Relaxed structures from a DFT study of Cu substituting for Si at the Σ5 (001) twist grain boundary in diamond-cubic Si

They can include metastable forms and reference structures, such as a clean host or a free molecule. Learned potentials proposed many of the starting structures, and made any amorphous part.

A periodic cell (CuSi251, net moment 1 μB), relaxed in r2SCAN:
252
Lattice="8.6081 8.6081 0 -8.6081 8.6081 0 1.5371 -4.3035 33.903" pbc="T T T"
Si -1.908 8.092 0.314
Si 6.7 8.094 0.316
Si -6.211 9.396 0.316
Si 2.396 9.398 0.315
Si -3.741 6.655 0.709
Si 4.867 6.656 0.707
Si -2.875 2.8 0.933
Si -2.874 11.41 0.929
Si 0.796 2.255 1.202
Si 0.795 10.866 1.2
Si 1.949 4.215 1.438
Si 1.946 12.827 1.438
Si -5.236 7.987 1.935
Si 3.372 7.988 1.931
Si -3.297 4.764 2.07
Si 0.386 5.886 2.053
Si -2.021 9.606 2.146
Si -3.295 13.373 2.067
Si 0.383 14.497 2.059
Si 6.587 9.605 2.152
Si -0.168 1.833 3.294
Si 3.482 3.948 3.261
Si -0.171 10.444 3.291
Si 3.476 12.556 3.263
Si -1.53 5.416 3.369
Si -6.848 7.151 3.394
Si 1.76 7.151 3.387
Si -1.534 14.024 3.375
Si -3.674 8.81 3.469
Si 4.929 8.808 3.47
Si -4.427 10.685 4.646
Si 4.174 10.684 4.644
Si 0.838 0.257 4.697
Si -0.841 3.637 4.698
Si -2.578 7.113 4.698
Si 6.021 7.111 4.707
Si 0.837 8.866 4.686
Si -0.846 12.243 4.702
Si 2.595 5.47 4.783
Si 2.59 14.075 4.791
Si -2.637 2.844 6.014
Si -2.638 11.456 6.031
Si 0.856 4.537 6.076
Si -4.268 6.27 6.102
Si 4.328 6.271 6.117
Si -0.89 8.024 6.051
Si 7.712 8.017 6.055
Si -6.075 9.785 6.067
Si 2.525 9.779 6.065
Si 0.847 13.135 6.085
Si -3.457 4.539 7.434
Si -0.028 6.291 7.389
Si -5.15 8.034 7.394
Si 3.441 8.037 7.409
Si -1.766 9.734 7.41
Si 6.832 9.734 7.4
Si -0.048 14.884 7.397
Si 1.681 2.847 7.487
Si 5.137 4.54 7.452
Si 1.673 11.439 7.491
Si -6.898 7.144 8.709
Si 1.696 7.161 8.749
Si -0.071 1.964 8.794
Si 3.419 3.703 8.833
Si -1.739 5.435 8.752
Si 6.843 5.437 8.784
Si -3.452 8.869 8.807
Si 5.148 8.872 8.804
Si -0.072 10.568 8.83
Si 3.435 12.293 8.8
Si 0.843 0.213 10.111
Si -0.928 3.721 10.104
Si -6.069 5.431 10.096
Si 2.539 5.465 10.147
Si -0.961 12.318 10.134
Si -2.559 7.134 10.156
Si 6.017 7.153 10.18
Si 0.839 8.833 10.187
Si -4.336 10.569 10.175
Si 4.285 10.581 10.171
Si 0.808 4.518 11.444
Si -4.341 6.291 11.444
Si 0.795 13.149 11.422
Si 2.531 1.087 11.514
Si -2.608 2.868 11.507
Si 4.237 6.372 11.52
Si 7.813 7.929 11.54
Si 2.549 9.764 11.544
Si -2.666 11.48 11.544
Si -0.828 7.911 11.599
Si -1.5 1.193 12.751
Si 1.67 2.837 12.834
Si -3.66 4.545 12.831
Si -5.214 7.962 12.838
Si -1.719 9.719 12.811
Si 1.587 11.471 12.842
Si 4.963 4.615 12.861
Si 3.58 8.185 12.926
Si -0.021 14.727 12.933
Si -0.09 6.041 12.972
Si 6.757 5.277 14.145
Si 5.437 9.024 14.063
Si 3.002 12.79 14.132
Si 3.043 4.122 14.172
Si -1.924 5.231 14.171
Si -3.403 8.89 14.211
Si 0.073 1.997 14.299
Si -0.047 10.572 14.272
Si -6.873 6.156 14.577
Si 1.471 5.794 14.782
Si 2.62 7.761 15.017
Cu -5.688 8.056 15.049
Si 6.31 7.235 15.292
Si -2.332 7.165 15.381
Si -1.441 3.336 15.52
Si -1.46 11.972 15.498
Si 1.097 0.622 15.939
Si 1.023 9.236 15.904
Si 5.304 10.549 15.891
Si -3.295 10.536 15.954
Si 3.494 3.378 16.325
Si 3.476 12.018 16.281
Si 4.368 7.227 16.517
Si -4.242 7.222 16.65
Si -0.556 -0.787 16.784
Si -0.552 7.765 16.814
Si 0.695 14.524 16.924
Si 0.589 5.798 17.039
Si 2.013 10.655 17.513
Si 2.011 2.048 17.558
Si -0.897 12.811 17.586
Si -0.975 4.129 17.651
Si -4.668 5.237 17.712
Si 3.964 5.269 17.667
Si 5.218 9.036 17.728
Si -3.355 9.025 17.803
Si 5.765 4.631 18.93
Si -6.498 6.113 18.853
Si 2.126 6.075 18.862
Si -1.497 8.198 18.917
Si 7.078 8.209 18.879
Si 0.401 2.886 19.009
Si -2.882 4.595 18.985
Si 0.408 11.508 18.962
Si 3.588 1.244 19.09
Si 3.574 9.831 19.058
Si 2.834 -0.645 20.244
Si 2.821 7.956 20.232
Si -0.528 1.169 20.291
Si -3.935 2.903 20.315
Si 4.703 2.94 20.296
Si -2.196 6.387 20.302
Si 6.41 6.402 20.285
Si -0.507 9.8 20.287
Si 1.247 4.561 20.398
Si 1.234 13.184 20.371
Si 1.172 0.25 21.647
Si -3.992 7.18 21.624
Si 4.61 7.179 21.613
Si 1.179 8.87 21.647
Si -2.247 2.002 21.676
Si 3.001 3.76 21.714
Si -0.505 5.484 21.68
Si 8.096 5.487 21.666
Si -2.236 10.624 21.665
Si 2.978 12.372 21.707
Si 0.333 -1.429 23.047
Si 2.086 1.99 22.991
Si -1.388 3.745 23.019
Si 7.22 3.753 23.018
Si 0.332 7.189 23.047
Si -3.129 8.899 23.002
Si 5.473 8.888 23.009
Si 2.082 10.605 22.997
Si -4.798 5.481 23.054
Si 3.811 5.487 23.056
Si -1.409 -0.58 24.37
Si 3.777 1.15 24.394
Si 0.354 2.87 24.354
Si -3.089 4.596 24.415
Si 5.52 4.599 24.417
Si -6.544 6.324 24.385
Si 2.063 6.329 24.384
Si -1.41 8.036 24.37
Si 3.775 9.761 24.396
Si 0.349 11.481 24.357
Si 2.917 -0.58 25.742
Si -0.539 1.148 25.711
Si 1.204 4.598 25.73
Si 2.914 8.032 25.744
Si -0.542 9.76 25.715
Si 1.205 13.204 25.734
Si -3.976 2.875 25.774
Si 4.629 2.876 25.771
Si -2.221 6.323 25.759
Si 6.389 6.321 25.764
Si 1.169 0.262 27.071
Si -2.238 1.996 27.113
Si 6.366 1.998 27.114
Si -5.708 3.757 27.132
Si 2.899 3.759 27.13
Si -0.497 5.458 27.122
Si 8.113 5.457 27.126
Si -3.962 7.173 27.083
Si 4.646 7.174 27.084
Si 1.167 8.872 27.073
Si 1.991 1.991 28.407
Si 1.992 10.599 28.41
Si 0.367 -1.435 28.508
Si -1.386 3.735 28.461
Si 7.222 3.735 28.464
Si -4.802 5.493 28.485
Si 3.805 5.494 28.484
Si 0.366 7.173 28.507
Si -3.125 8.87 28.461
Si 5.485 8.87 28.461
Si 3.729 1.186 29.742
Si 3.731 9.793 29.743
Si -1.43 -0.651 29.833
Si 0.302 2.827 29.819
Si -3.108 4.57 29.843
Si 5.499 4.571 29.844
Si -1.431 7.957 29.832
Si 0.302 11.435 29.82
Si 2.151 -2.212 29.893
Si 2.15 6.397 29.892
Si -4.038 2.859 31.144
Si 4.57 2.859 31.143
Si 1.395 4.518 31.061
Si 1.395 13.126 31.063
Si -0.74 1.128 31.157
Si -2.103 6.148 31.238
Si 6.505 6.149 31.239
Si -0.74 9.735 31.157
Si 2.853 -0.343 31.269
Si 2.854 8.266 31.269
Si -0.257 5.306 32.386
Si 8.351 5.308 32.388
Si 1.018 0.467 32.464
Si -2.662 1.588 32.473
Si 5.946 1.587 32.472
Si 1.019 9.076 32.464
Si -5.652 3.691 32.598
Si 2.956 3.693 32.596
Si 4.388 -0.086 33.091
Si 4.387 8.524 33.092
Si -3.073 6.559 33.33
Si 5.535 6.561 33.331
Si 0.597 -1.497 33.604
Si 0.597 7.11 33.6
Si 1.465 2.356 33.822
Si 1.464 10.964 33.826

A periodic cell (CuSi251, net moment 1 μB), relaxed in r2SCAN:
252
Lattice="8.6081 8.6081 0 -8.6081 8.6081 0 1.5371 -4.3035 33.903" pbc="T T T"
Si 1.097 3.527 0.188
Si 1.097 12.136 0.186
Si -6.362 10.172 0.422
Si 2.244 10.172 0.424
Si -2.693 10.725 0.695
Si 5.914 10.722 0.693
Si -1.828 5.969 0.917
Si -1.827 14.576 0.917
Si -3.66 7.408 1.316
Si 4.947 7.406 1.317
Si -7.969 8.711 1.309
Si 0.639 8.712 1.312
Si -5.497 5.974 1.704
Si 3.111 5.972 1.705
Si -4.628 10.728 1.926
Si 3.98 10.727 1.925
Si -0.959 1.574 2.198
Si -0.96 10.183 2.202
Si 0.193 3.535 2.439
Si 0.192 12.145 2.438
Si -6.991 7.311 2.932
Si 1.618 7.31 2.932
Si 3.558 4.085 3.067
Si -1.369 5.21 3.055
Si -3.775 8.929 3.148
Si 4.832 8.928 3.148
Si 3.557 12.693 3.065
Si -1.369 13.818 3.056
Si 1.723 3.281 4.266
Si -1.93 9.777 4.296
Si 6.68 9.775 4.291
Si 1.722 11.888 4.264
Si -3.29 4.749 4.369
Si 5.318 4.748 4.372
Si 0 6.486 4.389
Si 0.001 15.092 4.39
Si -5.436 8.145 4.468
Si 3.172 8.143 4.469
Si -6.186 10.023 5.65
Si 2.42 10.021 5.648
Si -2.601 2.973 5.7
Si -4.339 6.45 5.698
Si 4.27 6.45 5.701
Si -0.918 8.204 5.693
Si 7.691 8.205 5.693
Si -2.605 11.582 5.707
Si 0.835 4.809 5.788
Si 0.833 13.414 5.788
Si -4.402 10.802 7.036
Si 4.21 10.799 7.025
Si 0.769 0.524 7.072
Si -0.912 3.88 7.081
Si -6.033 5.618 7.105
Si 2.575 5.62 7.109
Si -2.655 7.368 7.05
Si 5.956 7.369 7.051
Si 0.769 9.13 7.074
Si -0.912 12.486 7.087
Si -1.802 5.636 8.393
Si 6.807 5.637 8.397
Si -6.912 7.385 8.398
Si 1.697 7.386 8.405
Si -3.529 9.08 8.412
Si 5.079 9.083 8.408
Si 3.384 12.5 8.443
Si -0.082 2.197 8.496
Si 3.375 3.897 8.455
Si -0.084 10.799 8.5
Si -0.057 6.506 9.722
Si -0.052 15.117 9.722
Si -1.834 1.325 9.815
Si 1.653 3.071 9.838
Si -3.522 4.805 9.771
Si 5.086 4.807 9.775
Si -5.22 8.228 9.811
Si 3.396 8.228 9.815
Si -1.836 9.922 9.825
Si 1.667 11.668 9.822
Si -2.714 3.087 11.118
Si -0.905 8.171 11.149
Si 7.7 8.186 11.136
Si -2.718 11.691 11.116
Si 0.782 13.426 11.131
Si 2.514 1.335 11.17
Si 0.757 4.829 11.155
Si -4.351 6.505 11.187
Si 4.259 6.506 11.196
Si 2.522 9.942 11.174
Si -0.961 12.493 12.421
Si 0.77 0.506 12.519
Si 4.191 2.259 12.526
Si -1 3.913 12.463
Si -6.14 5.721 12.52
Si 2.461 5.726 12.527
Si 0.789 9.091 12.523
Si 4.206 10.863 12.529
Si -2.565 7.282 12.565
Si 6.06 7.287 12.56
Si -3.309 9.16 13.729
Si 5.303 9.158 13.744
Si -0.14 2.226 13.832
Si -0.13 10.808 13.813
Si 3.135 3.955 13.869
Si 6.77 5.421 13.935
Si -6.827 7.534 13.908
Si 1.793 7.529 13.943
Si 3.162 12.562 13.87
Si -1.901 5.442 14.001
Si -5.003 8.431 15.034
Si 4.937 4.621 15.119
Si 3.658 8.361 15.075
Si 1.198 3.504 15.194
Si -3.736 4.64 15.239
Si 1.243 12.06 15.161
Si -1.754 1.387 15.276
Si -1.747 9.986 15.264
Si -0.38 5.185 15.831
Si -0.318 13.726 15.776
Si 0.798 -1.508 15.991
Si 0.825 7.113 16.039
Si 4.518 6.558 16.284
Si -4.205 6.666 16.33
Si -3.229 2.716 16.528
Si 5.376 2.736 16.457
Si -0.776 -0.03 16.886
Si 3.571 1.313 16.871
Si -0.772 8.6 16.908
Si 3.562 9.861 16.916
Si 1.727 2.694 17.289
Si 1.723 11.284 17.292
Si 2.582 6.536 17.516
Si -6.152 6.588 17.575
Si 6.266 7.081 17.788
Si -2.483 7.278 17.842
Si 7.42 5.117 18.034
Si -1.324 5.256 18.108
Si 0.368 1.234 18.512
Cu -4.683 8.258 18.459
Si 0.24 9.959 18.538
Si 5.854 3.438 18.616
Si -2.697 3.413 18.671
Si 2.15 4.573 18.658
Si 3.452 8.329 18.738
Si 2.197 13.163 18.654
Si 2.134 0.226 19.781
Si 3.937 3.883 19.933
Si 0.317 5.396 19.859
Si 5.302 7.479 19.879
Si 0.358 13.93 19.863
Si -1.266 2.111 19.962
Si -4.646 3.855 19.963
Si -1.398 10.76 19.971
Si -3.343 7.425 20.09
Si 1.8 9.108 20.066
Si 1.149 -1.414 21.163
Si 2.981 2.062 21.166
Si 1.073 7.226 21.244
Si 4.648 5.651 21.273
Si -2.249 9.039 21.326
Si 6.346 9.046 21.263
Si 2.913 10.782 21.307
Si -0.485 3.806 21.368
Si -3.941 5.567 21.363
Si -0.528 12.409 21.382
Si -0.525 -0.48 22.576
Si 1.285 2.944 22.62
Si -5.747 6.414 22.633
Si 2.867 6.438 22.607
Si 4.619 1.278 22.659
Si -2.224 4.694 22.7
Si 6.344 4.751 22.654
Si -0.555 8.123 22.673
Si 4.622 9.877 22.652
Si 1.226 11.623 22.716
Si 0.346 1.243 23.962
Si -3.131 2.982 24.035
Si 5.468 3.021 24.009
Si 2.079 4.696 23.994
Si -1.41 6.43 24.046
Si 7.221 6.456 23.999
Si -4.877 8.153 23.991
Si 3.734 8.154 23.991
Si 0.341 9.862 24.013
Si -6.555 4.731 24.067
Si -1.378 2.117 25.349
Si 0.338 5.559 25.35
Si 5.475 7.303 25.338
Si 2.032 0.413 25.38
Si -4.833 3.854 25.417
Si 3.773 3.865 25.404
Si 8.918 5.594 25.379
Si -3.154 7.293 25.36
Si 2.043 9.022 25.395
Si -1.402 10.747 25.351
Si 1.167 -1.308 26.735
Si -2.279 0.41 26.707
Si -0.537 3.857 26.719
Si 8.057 3.868 26.728
Si 4.649 5.599 26.738
Si 1.177 7.278 26.718
Si -2.29 9.024 26.704
Si 2.882 2.144 26.76
Si -3.97 5.59 26.755
Si 2.886 10.749 26.776
Si -0.575 -0.464 28.072
Si 4.619 1.271 28.104
Si 1.156 3.031 28.124
Si -2.238 4.732 28.11
Si 6.361 4.736 28.117
Si -5.71 6.449 28.076
Si 2.909 6.45 28.069
Si -0.571 8.137 28.05
Si 4.63 9.879 28.108
Si 1.151 11.642 28.124
Si 0.243 1.271 29.405
Si 0.242 9.872 29.394
Si 3.733 -0.458 29.455
Si -3.131 3.017 29.454
Si 5.469 3.015 29.453
Si -6.554 4.774 29.479
Si 2.062 4.775 29.473
Si -1.38 6.453 29.496
Si 7.224 6.452 29.506
Si 3.737 8.151 29.454
Si 1.984 0.473 30.739
Si 1.984 9.083 30.734
Si -1.444 2.117 30.816
Si 7.162 2.111 30.807
Si -4.854 3.86 30.835
Si 3.752 3.859 30.838
Si -3.177 7.245 30.824
Si 5.429 7.246 30.83
Si 0.402 -2.924 30.89
Si 0.407 5.687 30.883
Si 2.816 2.155 32.139
Si -0.356 3.815 32.056
Si 8.247 3.808 32.055
Si -2.493 9.028 32.149
Si 2.816 10.763 32.136
Si -2.493 0.423 32.153
Si -3.855 5.444 32.233
Si 4.751 5.444 32.236
Si 1.102 -1.047 32.268
Si 1.103 7.562 32.264
Si -2.006 4.614 33.383
Si 6.6 4.61 33.382
Si -0.732 -0.226 33.459
Si 4.197 0.892 33.47
Si -0.731 8.382 33.457
Si 4.195 9.502 33.47
Si 1.205 2.997 33.595
Si 1.204 11.603 33.592

A periodic cell (CuSi251, net moment 1 μB), relaxed in r2SCAN:
252
Lattice="8.6081 8.6081 0 -8.6081 8.6081 0 1.5371 -4.3035 33.903" pbc="T T T"
Si 1.177 3.518 0.183
Si 1.177 12.129 0.183
Si -6.283 10.162 0.421
Si 2.325 10.165 0.422
Si -2.614 10.716 0.693
Si 5.995 10.716 0.7
Si -1.745 5.961 0.916
Si -1.747 14.569 0.918
Si -3.583 7.392 1.309
Si 5.025 7.394 1.311
Si -7.884 8.695 1.313
Si 0.723 8.699 1.31
Si -5.416 5.953 1.706
Si 3.193 5.954 1.703
Si -4.548 10.708 1.925
Si 4.059 10.708 1.929
Si -0.878 1.55 2.203
Si -0.879 10.165 2.195
Si 0.273 3.511 2.436
Si 0.27 12.127 2.434
Si -6.912 7.283 2.934
Si 1.695 7.284 2.927
Si 3.637 4.062 3.064
Si -1.289 5.182 3.05
Si -3.696 8.904 3.143
Si 4.91 8.904 3.148
Si 3.634 12.67 3.069
Si -1.294 13.795 3.056
Si 1.806 3.244 4.261
Si -1.844 9.738 4.287
Si 6.763 9.73 4.297
Si 1.797 11.852 4.261
Si -3.205 4.709 4.368
Si 5.396 4.711 4.373
Si 0.085 6.444 4.386
Si 0.083 15.054 4.394
Si -5.349 8.105 4.466
Si 3.253 8.105 4.467
Si -6.106 9.977 5.646
Si 2.492 9.977 5.643
Si -2.518 2.929 5.699
Si -4.255 6.405 5.697
Si 4.34 6.406 5.704
Si 7.763 8.15 5.705
Si -0.841 8.157 5.684
Si -2.524 11.535 5.699
Si 0.918 4.764 5.785
Si 0.908 13.367 5.792
Si -2.569 7.316 7.05
Si -4.314 10.745 7.029
Si 4.29 10.742 7.012
Si 0.854 0.467 7.069
Si -0.821 3.826 7.078
Si -5.947 5.561 7.101
Si 2.651 5.57 7.119
Si 6.028 7.294 7.066
Si 0.843 9.069 7.066
Si -0.835 12.423 7.087
Si 3.468 3.837 8.445
Si 6.869 5.545 8.418
Si -1.71 5.581 8.388
Si -6.83 7.321 8.396
Si 1.757 7.33 8.417
Si -3.449 9.021 8.413
Si 5.148 9.021 8.397
Si 3.468 12.435 8.432
Si 0.007 2.137 8.492
Si -0.017 10.722 8.493
Si 0.026 15.036 9.708
Si -1.756 1.255 9.79
Si 1.757 3.006 9.82
Si -3.423 4.727 9.75
Si 5.159 4.69 9.825
Si 0.005 6.454 9.755
Si -5.134 8.156 9.812
Si 3.473 8.158 9.811
Si -1.76 9.851 9.842
Si 1.748 11.576 9.792
Si -2.61 3.013 11.102
Si 0.875 4.76 11.135
Si 7.768 8.111 11.102
Si 0.835 13.31 11.087
Si 2.602 1.269 11.165
Si -4.256 6.414 11.164
Si 4.346 6.436 11.19
Si -0.867 8.116 11.202
Si 2.601 9.87 11.17
Si -2.671 11.549 11.201
Si -0.851 3.803 12.419
Si -6.06 5.565 12.434
Si -0.894 12.415 12.433
Si 0.847 0.419 12.47
Si 2.569 5.648 12.525
Si 6.147 7.223 12.547
Si 0.866 9.033 12.534
Si 4.309 10.782 12.508
Si -2.536 7.191 12.629
Si -4.368 10.666 12.653
Si -6.667 7.417 13.71
Si 5.427 9.105 13.736
Si 0.013 2.148 13.826
Si -0.117 10.715 13.836
Si 3.254 12.465 13.841
Si 3.279 3.883 13.873
Si -1.747 5.321 13.934
Si 6.901 5.394 13.938
Si 1.916 7.473 13.921
Si -3.51 8.827 14.026
Si -3.586 4.558 15.145
Si 5.071 4.572 15.142
Si 3.77 8.325 15.058
Si 1.309 12.017 15.132
Si 1.363 3.433 15.188
Si -1.625 1.353 15.265
Cu -5.316 8.258 15.333
Si -1.749 9.842 15.291
Si -0.067 13.861 15.692
Si -0.204 5.113 15.767
Si 1.095 -1.335 15.962
Si 0.956 7.073 16.014
Si -3.841 6.596 16.218
Si 4.64 6.535 16.284
Si -3.112 2.678 16.508
Si 5.494 2.692 16.512
Si -0.614 -0.01 16.893
Si 3.648 1.311 16.923
Si -0.604 8.576 16.915
Si 3.66 9.858 16.88
Si 1.844 2.733 17.345
Si 1.843 11.32 17.273
Si 2.704 6.552 17.516
Si -5.787 6.661 17.468
Si -2.185 7.104 17.809
Si 6.396 7.114 17.762
Si -1.076 5.118 18.024
Si 7.596 5.183 17.97
Si 0.362 1.372 18.539
Si 0.37 9.991 18.526
Si -2.633 3.451 18.643
Si 6.019 3.503 18.608
Si 2.35 13.244 18.56
Si 2.281 4.616 18.682
Si 3.563 8.359 18.721
Si -4.992 8.429 18.761
Si 0.513 14.045 19.796
Si -4.554 3.948 19.935
Si 4.079 3.948 19.935
Si 0.446 5.418 19.863
Si -3.173 7.534 19.891
Si 5.424 7.528 19.858
Si -1.255 2.198 19.985
Si -1.246 10.832 19.966
Si 1.928 0.549 20.072
Si 1.925 9.156 20.058
Si 1.176 -1.33 21.227
Si 1.159 7.285 21.232
Si -2.187 0.488 21.274
Si 3.029 2.252 21.288
Si -3.86 5.717 21.277
Si 4.755 5.721 21.271
Si -2.168 9.12 21.277
Si 3.015 10.857 21.286
Si -0.379 12.513 21.338
Si -0.418 3.878 21.38
Si -0.488 -0.433 22.629
Si 6.462 4.814 22.632
Si -5.652 6.499 22.61
Si 2.954 6.5 22.601
Si -0.486 8.192 22.642
Si 4.701 9.942 22.648
Si 4.708 1.335 22.652
Si 1.333 3.078 22.702
Si -2.172 4.802 22.657
Si 1.33 11.69 22.701
Si 0.422 1.307 23.978
Si -3.051 3.067 24.005
Si 5.571 3.077 23.989
Si -6.456 4.803 24.045
Si 2.151 4.805 24.041
Si -1.332 6.503 24.032
Si 7.281 6.5 24.033
Si -4.79 8.218 23.991
Si 3.81 8.218 23.988
Si 0.42 9.926 23.989
Si -1.311 2.185 25.341
Si -1.314 10.8 25.345
Si 2.113 0.466 25.381
Si -4.751 3.912 25.407
Si 3.865 3.917 25.394
Si 0.4 5.643 25.37
Si 9.009 5.641 25.373
Si -3.073 7.349 25.358
Si 5.534 7.35 25.351
Si 2.112 9.077 25.385
Si 1.253 -1.263 26.732
Si -2.205 0.464 26.699
Si -0.459 3.912 26.718
Si 8.148 3.914 26.724
Si 4.724 5.64 26.748
Si 1.249 7.346 26.732
Si -2.206 9.075 26.702
Si 2.971 2.194 26.754
Si -3.884 5.638 26.751
Si 2.967 10.799 26.764
Si -0.497 -0.425 28.061
Si 4.7 1.31 28.102
Si 1.236 3.071 28.116
Si -2.162 4.769 28.113
Si 6.444 4.773 28.113
Si -5.628 6.484 28.075
Si 2.979 6.485 28.072
Si -0.499 8.185 28.062
Si 4.703 9.916 28.103
Si 1.233 11.677 28.122
Si 0.326 1.303 29.396
Si 0.324 9.91 29.401
Si 3.816 -0.427 29.452
Si -3.053 3.045 29.453
Si 5.554 3.047 29.453
Si -6.47 4.804 29.477
Si 2.138 4.804 29.474
Si -1.301 6.484 29.498
Si 7.307 6.485 29.499
Si 3.817 8.181 29.452
Si 2.06 0.493 30.735
Si 2.061 9.101 30.735
Si -1.365 2.134 30.81
Si 7.24 2.136 30.812
Si -4.778 3.876 30.835
Si 3.83 3.878 30.835
Si -3.1 7.264 30.824
Si 5.508 7.265 30.825
Si 0.481 -2.905 30.885
Si 0.481 5.704 30.884
Si 2.9 2.165 32.137
Si -0.275 3.825 32.054
Si 8.331 3.825 32.057
Si 2.9 10.773 32.138
Si -2.41 0.434 32.151
Si -3.774 5.454 32.231
Si 4.835 5.456 32.232
Si -2.411 9.042 32.15
Si 1.182 -1.037 32.262
Si 1.183 7.572 32.262
Si -1.93 4.609 33.38
Si 6.678 4.611 33.383
Si -0.653 -0.231 33.46
Si 4.273 0.889 33.466
Si -0.654 8.379 33.458
Si 4.274 9.499 33.468
Si 1.283 2.996 33.591
Si 1.282 11.602 33.593
